Relaxed structures: Cu on InAlP2(001)

The contact is strained to fit the semiconductor's face, in one or more orientations, and the learned potential PET-MAD chose the terminations. DFT then relaxed each cell, with the semiconductor's middle held.

A periodic cell with two interfaces (Al16Cu79In16P34), relaxed in r2SCAN:
145
Lattice="8.0236 0 0 0 8.0236 0 -2.5208 -0.8234 37.5451" pbc="T T T"
P 2.006 0 0
P 6.018 0 0
P 2.006 4.012 0
P 6.018 4.012 0
In 2.006 2.006 1.552
In 6.018 2.006 1.552
In 2.006 6.018 1.552
In 6.018 6.018 1.552
P 0 2.006 3.104
P 4.012 2.006 3.104
P 0 6.018 3.104
P 4.012 6.018 3.104
Al 0 0 4.398
Al 4.012 0 4.398
Al 0 4.012 4.398
Al 4.012 4.012 4.398
P 2.006 -0.006 5.695
P 6.016 -0.003 5.705
P 2.005 4.007 5.707
P 6.018 4.006 5.696
In 1.998 1.99 7.245
In 6.018 2.008 7.249
In 2.007 6.021 7.249
In 6.01 6.005 7.244
P -0.003 1.985 8.806
P 4.005 1.999 8.804
P -0.006 6.009 8.803
P 4.01 6.007 8.805
Al -0.046 -0.026 10.103
Al 4.055 -0.001 10.088
Al 0.045 4.005 10.078
Al 3.962 3.994 10.094
P 2.022 -0.018 11.434
P 6.031 3.988 11.423
P 5.992 -0.009 11.581
P 1.98 4.016 11.569
Cu 2.47 1.958 12.481
Cu 5.505 2.042 12.51
Cu 6.483 5.953 12.486
Cu 1.481 6.057 12.52
Cu 0.105 0.646 12.608
Cu -0.102 3.202 12.587
Cu 4.114 4.628 12.605
Cu 3.906 7.183 12.591
Cu 2.011 -0.05 14.216
Cu 6.019 3.958 14.222
Cu 4.411 0.776 14.388
Cu 3.621 3.087 14.421
Cu 0.398 4.789 14.399
Cu -0.389 7.104 14.416
Cu 6.856 1.551 14.473
Cu 1.165 2.331 14.482
Cu 2.847 5.559 14.471
Cu 5.18 6.341 14.485
Cu 6.018 -0.065 16.202
Cu 0.418 0.696 16.186
Cu 2.794 1.525 16.181
Cu 5.239 2.344 16.181
Cu -0.42 3.186 16.189
Cu 2.007 3.947 16.201
Cu 4.431 4.706 16.188
Cu 6.808 5.537 16.181
Cu 1.23 6.36 16.176
Cu 3.594 7.2 16.184
Cu 2.003 -0.069 18.009
Cu 4.41 0.752 18.001
Cu -1.183 1.535 17.994
Cu 1.196 2.343 17.993
Cu 3.611 3.131 17.999
Cu 6.016 3.945 18.01
Cu 0.403 4.768 17.995
Cu 2.83 5.548 17.991
Cu 5.208 6.354 17.989
Cu -0.397 7.143 17.998
Cu 6.023 -0.065 19.798
Cu 0.406 0.735 19.817
Cu 2.798 1.538 19.814
Cu 5.226 2.341 19.81
Cu -0.397 3.15 19.801
Cu 2.011 3.953 19.797
Cu 4.422 4.748 19.814
Cu -1.207 5.548 19.808
Cu 1.214 6.355 19.816
Cu 3.615 7.161 19.8
Cu 2.009 -0.067 21.64
Cu 4.415 0.739 21.609
Cu -1.198 1.544 21.624
Cu 1.202 2.357 21.623
Cu 3.621 3.143 21.597
Cu 6.025 3.948 21.641
Cu 0.398 4.756 21.617
Cu 2.822 5.558 21.621
Cu 5.225 6.359 21.624
Cu -0.396 7.151 21.605
Cu 6.047 -0.063 23.435
Cu 0.406 0.717 23.436
Cu 2.803 1.575 23.429
Cu 5.193 2.336 23.435
Cu -0.399 3.156 23.412
Cu 2.041 3.972 23.411
Cu 4.439 4.726 23.447
Cu 1.186 6.352 23.437
Cu 3.625 7.157 23.398
Cu -1.201 5.585 23.463
Cu 1.984 -0.024 25.186
Cu 4.408 0.766 25.185
Cu -1.24 1.497 25.186
Cu 1.25 2.355 25.175
Cu 5.99 3.963 25.22
Cu 0.46 4.789 25.225
Cu 2.845 5.519 25.175
Cu 5.263 6.351 25.256
Cu 3.62 3.133 25.374
Cu -0.386 7.159 25.415
P -0.392 3.092 26.552
P 3.624 7.187 26.627
Cu 1.44 6.468 27.093
In -0.865 5.459 27.612
In -0.43 0.69 27.689
In 3.541 1.612 27.693
In 3.483 4.586 27.681
P 5.561 1.169 29.236
P 1.395 5.251 29.185
P 1.538 1.196 29.259
P 5.372 5.18 29.325
Al 1.447 3.217 30.504
Al 1.53 7.214 30.548
Al 5.561 3.15 30.568
Al 5.447 7.228 30.562
P 3.49 3.192 31.815
P -0.521 7.201 31.827
P -0.493 3.194 31.879
P 3.486 7.201 31.889
In -0.515 1.183 33.405
In 3.497 1.183 33.405
In -0.515 5.194 33.405
In 3.497 5.194 33.405
P 1.491 1.183 34.957
P 5.503 1.183 34.957
P 1.491 5.194 34.957
P 5.503 5.194 34.957
Al 1.491 3.188 36.251
Al 5.503 3.188 36.251
Al 1.491 7.2 36.251
Al 5.503 7.2 36.251

A periodic cell with two interfaces (Al20Cu103In20P44), relaxed in r2SCAN:
187
Lattice="4.0118 8.0236 0 -8.0236 4.0118 0 -2.6009 -2.6548 38.1612" pbc="T T T"
P -6.018 4.012 0
P -2.006 4.012 0
P 2.006 4.012 0
P -2.006 8.024 0
P 2.006 8.024 0
In -2.006 2.006 1.552
In -6.018 6.018 1.552
In -2.006 6.018 1.552
In 2.006 6.018 1.552
In -2.006 10.03 1.552
P -4.012 2.006 3.104
P 0 2.006 3.104
P -4.012 6.018 3.104
P 0 6.018 3.104
P -4.012 10.03 3.104
Al -8.024 4.012 4.398
Al -4.012 4.012 4.398
Al 0 4.012 4.398
Al -4.012 8.024 4.398
Al 0 8.024 4.398
P -6.018 3.998 5.689
P -2.008 4.014 5.691
P -6.017 8.003 5.687
P -2.007 8.018 5.727
P 2.002 8.033 5.687
In -2.064 2.016 7.246
In -5.972 5.994 7.245
In 1.998 6.011 7.205
In -1.983 5.99 7.28
In -2.041 10.044 7.279
P -0.007 1.991 8.716
P -4.053 2.024 8.841
P -3.986 5.972 8.84
P 0.052 6.025 8.824
P -4.079 9.995 8.817
Al -8.191 4.028 10.012
Al 0.156 3.962 10.016
Al -3.947 7.99 10.123
Al -0.082 8.03 10.126
Al -4.017 3.997 10.218
P -6.267 3.849 11.345
P -1.774 4.134 11.347
P -2.12 0.425 11.385
P -5.918 7.563 11.383
P -2.019 8.003 11.58
Cu -1.866 2.302 12.729
Cu -6.162 5.682 12.725
Cu -1.113 6.149 12.69
Cu -2.897 9.869 12.683
Cu -4.18 0.977 12.813
Cu 0.282 3.928 12.77
Cu -8.312 4.061 12.769
Cu -3.855 7.007 12.816
Cu 1.299 6.955 12.935
Cu -5.305 9.056 12.926
Cu -4.984 3.319 13.042
Cu -3.033 4.676 13.053
Cu -2.157 0.718 14.642
Cu 0.002 1.989 14.568
Cu -5.864 7.273 14.634
Cu -3.384 2.85 14.742
Cu -6.77 3.852 14.671
Cu -1.245 4.135 14.676
Cu -4.64 5.142 14.745
Cu 0.878 5.39 14.716
Cu -4.884 10.618 14.712
Cu -5.531 1.654 14.808
Cu -2.485 6.342 14.803
Cu -0.332 7.503 14.764
Cu -3.667 8.515 14.763
Cu -0.458 0.303 16.49
Cu -1.677 2.436 16.497
Cu -5.092 3.401 16.549
Cu 0.469 3.673 16.497
Cu -2.924 4.592 16.54
Cu -6.341 5.553 16.497
Cu -0.784 5.824 16.546
Cu 1.415 7.077 16.533
Cu -5.41 8.934 16.524
Cu -3.827 1.193 16.553
Cu -7.233 2.169 16.556
Cu -4.184 6.798 16.557
Cu -2.002 8.008 16.586
Cu 0.004 1.99 18.337
Cu -3.386 2.906 18.343
Cu -1.215 4.136 18.345
Cu -4.625 5.082 18.344
Cu 0.931 5.381 18.338
Cu -2.137 0.755 18.354
Cu -5.535 1.691 18.368
Cu -8.939 2.606 18.352
Cu -6.795 3.859 18.357
Cu -2.472 6.301 18.364
Cu -5.871 7.236 18.35
Cu -0.292 7.53 18.352
Cu -3.704 8.49 18.362
Cu -3.838 1.203 20.171
Cu -7.24 2.151 20.185
Cu -1.686 2.464 20.172
Cu -5.081 3.386 20.168
Cu 0.476 3.692 20.184
Cu -8.486 4.306 20.18
Cu -2.915 4.607 20.166
Cu -6.318 5.553 20.164
Cu -0.756 5.842 20.174
Cu -4.157 6.785 20.171
Cu 1.397 7.077 20.18
Cu -1.994 8.002 20.167
Cu -5.404 8.931 20.173
Cu -2.156 0.761 22.007
Cu -5.529 1.673 21.985
Cu 0.005 1.999 21.972
Cu -8.942 2.607 21.993
Cu -3.379 2.913 21.983
Cu -6.772 3.872 21.978
Cu -1.213 4.159 22.013
Cu -4.605 5.104 21.965
Cu 0.94 5.39 22.02
Cu -2.443 6.296 21.994
Cu -5.846 7.24 22.018
Cu -0.299 7.533 22.017
Cu -3.7 8.458 21.99
Cu -7.223 2.12 23.744
Cu -3.876 1.216 23.841
Cu -1.686 2.436 23.85
Cu -5.02 3.439 23.755
Cu 0.479 3.674 23.812
Cu -8.49 4.354 23.804
Cu -2.886 4.606 23.805
Cu -2.034 7.957 23.811
Cu -5.385 8.951 23.849
Cu -2.596 -0.898 23.851
Cu -6.313 5.611 23.85
Cu -0.718 5.838 23.885
Cu -4.151 6.72 23.868
P -6.68 3.855 25.304
Cu -5.679 1.782 25.607
Cu -3.382 3.089 25.646
Cu -8.709 2.774 25.658
Cu -1.056 3.907 25.677
Cu 1.046 5.556 25.739
Cu -2.585 6.064 25.738
Cu -5.952 7.328 25.696
Cu -0.503 7.569 25.715
Cu -3.641 8.314 25.688
Cu -2.211 0.776 25.753
Cu -4.846 5.136 25.949
Cu -7.922 5.704 25.959
P -3.996 1.395 27.054
P -0.82 5.632 27.081
P -5.142 9.194 27.134
In -8.619 3.819 28.114
In -4.507 6.754 28.102
In -0.587 2.979 28.195
In -4.527 3.696 28.276
Cu 1.042 5.336 28.507
In -4.632 -0.384 28.745
P -6.629 3.402 29.743
P -6.528 7.331 29.779
P -2.43 -0.662 29.938
P -2.527 3.365 29.863
P -2.762 7.38 29.934
Al -6.675 1.422 31.121
Al -6.631 5.351 31.141
Al -2.62 1.389 31.2
Al 1.471 5.304 31.188
Al -2.548 5.351 31.188
P -4.655 1.36 32.442
P -4.604 5.362 32.447
P -8.603 1.363 32.495
P -0.596 1.36 32.472
P -0.546 5.368 32.468
In -4.607 -0.649 34.021
In -8.619 3.363 34.021
In -4.607 3.363 34.021
In -0.595 3.363 34.021
In -4.607 7.375 34.021
P -2.601 -0.649 35.573
P -6.613 3.363 35.573
P -2.601 3.363 35.573
P -6.613 7.375 35.573
P -2.601 7.375 35.573
Al -6.613 1.357 36.867
Al -2.601 1.357 36.867
Al -6.613 5.369 36.867
Al -2.601 5.369 36.867
Al 1.411 5.369 36.867

A periodic cell with two interfaces (Al20Cu98In20P45), relaxed in r2SCAN:
183
Lattice="4.0118 8.0236 0 -8.0236 4.0118 0 1.7793 2.486 37.8384" pbc="T T T"
P -6.018 4.012 0
P -2.006 4.012 0
P 2.006 4.012 0
P -2.006 8.024 0
P 2.006 8.024 0
In -2.006 2.006 1.552
In -6.018 6.018 1.552
In -2.006 6.018 1.552
In 2.006 6.018 1.552
In -2.006 10.03 1.552
P 0 2.006 3.104
P -4.012 6.018 3.104
P 0 6.018 3.104
P -4.012 10.03 3.104
P 0 10.029 3.104
Al -4.012 4.012 4.398
Al 0 4.012 4.398
Al -4.012 8.024 4.398
Al 0 8.024 4.398
Al 4.012 8.024 4.398
P -6.019 4.014 5.696
P -2.006 4.01 5.693
P 2.006 4.011 5.697
P -2.009 8.02 5.695
P 2.007 8.021 5.692
In -2.007 2.002 7.248
In -2.018 10.029 7.247
In -6.019 6.02 7.257
In -2.011 6.012 7.253
In 2.013 6.019 7.253
P -0.007 1.995 8.802
P -4.012 5.999 8.816
P 0.003 6.047 8.793
P -4.009 10.013 8.819
P -0.011 10.033 8.791
Al -0.006 4.031 10.042
Al -4.024 3.988 10.101
Al -3.998 8 10.098
Al -0.003 8.048 10.095
Al 4.003 8.01 10.109
P 1.975 4.009 11.443
P -1.987 4.119 11.43
P -1.96 8.133 11.546
P 1.989 8.056 11.479
P -2.047 11.964 11.538
Cu 2.242 5.989 12.534
Cu -0.024 3.358 12.57
Cu -5.895 5.995 12.576
Cu -2.151 6.082 12.564
Cu -4.058 7.869 12.648
Cu 1.707 10.139 12.56
Cu -3.989 4.221 12.67
Cu 0.087 7.379 12.662
Cu 3.881 8.776 12.67
Cu -0.856 9.861 12.683
Cu -3.247 10.315 12.693
Cu 1.197 4.438 14.533
Cu -1.284 3.641 14.649
Cu -5.556 4.433 14.644
Cu -2.533 7.655 14.608
Cu 0.602 2.046 14.698
Cu -3.128 5.261 14.723
Cu -0.668 6.039 14.658
Cu -4.952 6.837 14.728
Cu 1.663 6.865 14.725
Cu -4.442 9.267 14.675
Cu 0.345 10.843 14.712
Cu -0.167 8.497 14.785
Cu 2.259 9.236 14.758
Cu -3.94 11.613 14.801
Cu -2.06 10.059 14.855
Cu 1.642 3.066 16.746
Cu -0.222 4.653 16.713
Cu 2.172 5.46 16.744
Cu -2.092 6.271 16.741
Cu -0.794 2.262 16.806
Cu -2.65 3.868 16.773
Cu -4.534 5.458 16.794
Cu 0.297 7.085 16.803
Cu -3.956 7.886 16.767
Cu 2.679 7.874 16.849
Cu -1.588 8.675 16.838
Cu 0.826 9.492 16.846
Cu -1.057 11.098 16.84
Cu -2.92 12.696 16.801
Cu -3.461 10.288 16.881
Cu 0.225 3.286 18.828
Cu -1.641 4.898 18.836
Cu 0.759 5.702 18.819
Cu -3.512 6.503 18.819
Cu -5.379 8.112 18.84
Cu -4.069 4.091 18.883
Cu -5.936 5.704 18.885
Cu 3.147 6.506 18.916
Cu -1.115 7.306 18.865
Cu 1.273 8.112 18.942
Cu -2.986 8.92 18.93
Cu 3.688 8.916 18.91
Cu -0.605 9.721 18.931
Cu 1.807 10.523 18.9
Cu -2.473 11.327 18.959
Cu -1.198 3.514 20.925
Cu 1.231 4.332 20.866
Cu -3.075 5.122 20.909
Cu -0.643 5.94 20.904
Cu -4.916 6.744 20.925
Cu -2.522 7.524 20.936
Cu 0.674 1.931 20.999
Cu 1.736 6.731 20.998
Cu -0.143 8.331 21.012
Cu -4.39 9.157 20.992
Cu 2.283 9.162 20.99
Cu 0.385 10.741 21.013
Cu -3.877 11.555 21.049
Cu -1.466 12.352 20.999
Cu -2.008 9.954 21.091
Cu -0.182 4.549 22.879
Cu 1.707 3.027 22.979
Cu -2.629 3.755 23.033
Cu -4.515 5.395 23.017
Cu -2.062 6.095 22.951
Cu -3.866 7.758 23.01
Cu 2.227 5.351 23.055
Cu 0.33 6.931 23.135
Cu 2.703 7.786 23.062
Cu -1.545 8.519 23.13
Cu 0.864 9.348 23.062
Cu -2.87 12.629 23.132
Cu -3.433 10.197 23.219
Cu 3.276 10.203 23.162
Cu -0.997 10.982 23.194
Cu 0.988 4.372 25.042
Cu -1.445 4.646 25.019
Cu -3.89 4.52 25.147
Cu -6.138 6.094 25.222
Cu 1.885 6.676 25.213
Cu -2.364 6.914 25.218
Cu 0.007 8.386 25.178
Cu -4.604 8.455 25.161
Cu 3.557 8.642 25.178
Cu 1.667 10.365 25.208
Cu -2.29 9.344 25.331
Cu -2.195 11.673 25.327
P -0.255 2.692 26.194
P -0.212 6.302 26.193
P -4.126 10.542 26.28
P -0.355 10.473 26.283
P -4.247 6.482 26.444
In -0.247 8.408 27.932
In 3.805 8.605 27.928
In -4.249 8.555 28.026
In -0.215 12.457 28.035
In -0.227 4.503 28.061
P -2.217 8.486 29.541
P 1.78 8.5 29.484
P -2.252 12.523 29.543
P -2.238 4.474 29.593
P 1.788 4.501 29.589
Al 1.79 6.52 30.843
Al -2.234 10.506 30.833
Al 1.771 10.481 30.845
Al -6.241 6.494 30.859
Al -2.237 6.496 30.861
P -0.219 6.503 32.142
P -4.232 10.51 32.142
P -0.233 10.508 32.141
P 3.779 10.503 32.142
P -4.239 6.497 32.153
In -0.227 4.492 33.698
In -4.238 8.504 33.698
In -0.227 8.504 33.698
In 3.785 8.504 33.698
In -0.227 12.515 33.698
P -2.233 4.492 35.25
P 1.779 4.492 35.25
P -2.233 8.504 35.25
P 1.779 8.504 35.25
P -2.233 12.515 35.25
Al -6.244 6.498 36.544
Al -2.233 6.498 36.544
Al 1.779 6.498 36.544
Al -2.233 10.51 36.544
Al 1.779 10.51 36.544

A periodic cell with two interfaces (Al20Cu104In20P44), relaxed in r2SCAN:
188
Lattice="4.0118 8.0236 0 -8.0236 4.0118 0 -1.253 1.8326 38.5286" pbc="T T T"
P -6.018 4.012 0
P -2.006 4.012 0
P 2.006 4.012 0
P -2.006 8.024 0
P 2.006 8.024 0
In -2.006 2.006 1.552
In -6.018 6.018 1.552
In -2.006 6.018 1.552
In 2.006 6.018 1.552
In -2.006 10.029 1.552
P 0 2.006 3.104
P -4.012 6.018 3.104
P 0 6.018 3.104
P -4.012 10.03 3.104
P 0 10.03 3.104
Al -4.012 4.012 4.398
Al 0 4.012 4.398
Al -4.012 8.024 4.398
Al 0 8.024 4.398
Al -4.012 12.035 4.398
P -6.029 3.989 5.703
P -2.002 4.012 5.678
P -6.017 8.026 5.695
P -1.999 8.038 5.71
P 2.005 8.008 5.703
In -2.058 2.01 7.224
In -6.062 6.01 7.231
In -1.939 6.011 7.235
In 2.019 6.003 7.272
In -2.006 10.03 7.302
P -4 5.958 8.68
P -0.069 2.045 8.771
P 0.043 6.004 8.854
P -4.015 10.019 8.918
P 0.01 10.036 8.86
Al -4.017 4.055 10.113
Al -4.009 7.864 10.057
Al 0.027 8.026 10.148
Al -4.065 12.138 10.127
Al -0.042 3.989 10.173
P -6.052 4.198 11.325
P -5.982 7.573 11.334
P -2.031 7.827 11.33
Cu -5.635 9.808 11.442
Cu -2.811 10.016 11.415
P -2.055 4.34 11.453
P 2.025 8.076 11.565
Cu -1.734 6.212 12.93
Cu -6.197 5.823 12.997
Cu -4.117 8.452 13.136
Cu -0.752 1.415 13.187
Cu -3.498 3.679 13.177
Cu 0.806 9.219 13.224
Cu -1.018 3.852 13.341
Cu 0.974 6.71 13.262
Cu -1.651 8.804 13.311
Cu -4.453 10.968 13.268
Cu -1.945 11.299 13.342
Cu -6.604 8.275 13.351
Cu 0.362 2.779 15.032
Cu -7.374 4.386 15.028
Cu -4.897 4.708 15.029
Cu -0.016 5.322 15.048
Cu -5.194 7.12 15.03
Cu -2.771 7.404 15.033
Cu -0.556 10.241 15.046
Cu -2.13 2.507 15.079
Cu -2.466 4.994 15.064
Cu -0.315 7.754 15.057
Cu 2.175 8.066 15.069
Cu -5.53 9.61 15.081
Cu -3.083 9.892 15.053
Cu -0.745 1.427 16.876
Cu -3.527 3.599 16.88
Cu -1.052 3.896 16.865
Cu -6.293 5.751 16.864
Cu -3.836 6.058 16.872
Cu -1.378 6.366 16.884
Cu 1.096 6.676 16.873
Cu -6.621 8.21 16.865
Cu -4.145 8.514 16.869
Cu -1.681 8.839 16.862
Cu 0.795 9.141 16.882
Cu -4.448 11.004 16.866
Cu -1.98 11.303 16.856
Cu -2.138 2.513 18.698
Cu 0.327 2.813 18.679
Cu -7.379 4.362 18.677
Cu -4.915 4.668 18.69
Cu -2.444 4.977 18.703
Cu 0.023 5.28 18.687
Cu -5.225 7.138 18.689
Cu -2.761 7.448 18.695
Cu -0.294 7.753 18.68
Cu 2.184 8.058 18.694
Cu -5.536 9.604 18.679
Cu -3.07 9.912 18.675
Cu -0.594 10.225 18.678
Cu -0.754 1.416 20.521
Cu -3.533 3.584 20.514
Cu -1.051 3.891 20.515
Cu -6.313 5.751 20.499
Cu -3.845 6.062 20.511
Cu -1.36 6.373 20.51
Cu 1.101 6.669 20.507
Cu -6.608 8.213 20.517
Cu -4.153 8.532 20.515
Cu -1.673 8.836 20.502
Cu 0.795 9.125 20.507
Cu -4.454 10.996 20.511
Cu -1.989 11.302 20.495
Cu -2.143 2.487 22.317
Cu -4.944 4.678 22.32
Cu -2.442 5 22.293
Cu 0.028 5.287 22.342
Cu -7.685 6.805 22.327
Cu -2.763 7.461 22.314
Cu -5.536 9.614 22.342
Cu -3.063 9.916 22.316
Cu -0.602 10.212 22.319
Cu -3.37 12.377 22.33
Cu -5.224 7.131 22.351
Cu -0.282 7.743 22.354
Cu 2.175 8.031 22.358
Cu -3.548 3.624 24.045
Cu -1.04 3.851 24.102
Cu -6.632 8.201 24.124
Cu 0.782 9.143 24.147
Cu -1.975 11.239 24.147
Cu -0.743 1.393 24.156
Cu -6.291 5.699 24.214
Cu -3.883 6.108 24.17
Cu -1.37 6.392 24.155
Cu -4.153 8.589 24.152
Cu -1.673 8.827 24.16
Cu -4.438 10.996 24.172
Cu 1.115 6.629 24.25
P -2.533 5.028 25.73
Cu -2.156 2.607 25.895
Cu -7.714 6.703 25.984
Cu -5.311 7.484 26.015
Cu -2.798 7.546 25.955
Cu -0.276 7.756 26.035
Cu 2.244 8.142 26.002
Cu -3.258 12.156 26.008
Cu -0.247 5.13 26.055
Cu -4.658 3.822 26.226
Cu -1.968 9.807 26.48
Cu -4.391 9.86 26.462
P 1.444 6.155 27.038
P 0.249 9.763 27.18
P -6.206 5.653 27.307
Cu -3.958 5.886 27.284
In -7.253 7.874 28.525
In -3.278 8.149 28.511
In -3.217 11.359 28.593
In -3.361 3.83 28.811
In 0.755 7.866 28.91
P -1.221 3.842 30.166
P -5.268 7.918 30.18
P -5.152 11.893 30.248
P -5.37 3.786 30.336
P -1.362 7.842 30.254
Al -1.204 1.853 31.527
Al -1.29 5.836 31.522
Al -5.287 5.883 31.488
Al -5.286 9.874 31.539
Al -1.249 9.821 31.6
P -3.288 5.836 32.819
P 0.723 5.849 32.825
P -7.253 5.864 32.841
P 0.793 9.852 32.831
P -3.28 9.849 32.854
In -3.259 3.839 34.389
In -7.271 7.85 34.389
In -3.259 7.85 34.389
In 0.753 7.85 34.389
In -3.259 11.862 34.389
P -5.265 3.839 35.941
P -1.253 3.839 35.941
P -5.265 7.85 35.941
P -1.253 7.85 35.941
P -5.265 11.862 35.941
Al -1.253 1.833 37.234
Al -5.265 5.844 37.234
Al -1.253 5.844 37.234
Al -5.265 9.856 37.234
Al -1.253 9.856 37.234
